Relaxed crystal structures

BiSbO4 (C2/c), relaxed in r2SCAN:
{"group": "C2/c", "cell": {"a": 12.63, "b": 5.115, "c": 5.5, "beta": 106.23}, "sites": [["Sb", "4e", 0, 0.1981, 0.25], ["Bi", "4c", 0.25, 0.25, 0], ["O", "8f", 0.0905, 0.0826, 0.9762], ["O", "8f", 0.1869, 0.4276, 0.6501]]}

Bi2Zr4O11 (C2/c), relaxed in r2SCAN:
{"group": "C2/c", "cell": {"a": 15.661, "b": 4.049, "c": 21.796, "beta": 132.19}, "sites": [["Bi", "8f", 0.3814, 0.1518, 0.318], ["Zr", "8f", 0.1202, 0.0077, 0.5138], ["Zr", "8f", 0.1598, -0.0013, 0.3565], ["O", "4e", 0, 0.9292, 0.25], ["O", "8f", 0.066, 0.0373, 0.5824], ["O", "8f", 0.1067, 1.003, 0.4165], ["O", "8f", 0.212, 1.0287, 0.2753], ["O", "8f", 0.2963, 0.003, 0.6261], ["O", "8f", 0.3458, -0.007, 0.464]]}

BiAsO4 (C2/c), relaxed in r2SCAN:
{"group": "C2/c", "cell": {"a": 12.586, "b": 5.127, "c": 5.363, "beta": 106.6}, "sites": [["As", "4e", 0, 0.1537, 0.25], ["Bi", "4c", 0.25, 0.25, 0], ["O", "8f", 0.0864, 0.0818, 0.9716], ["O", "8f", 0.1886, 0.4211, 0.6424]]}
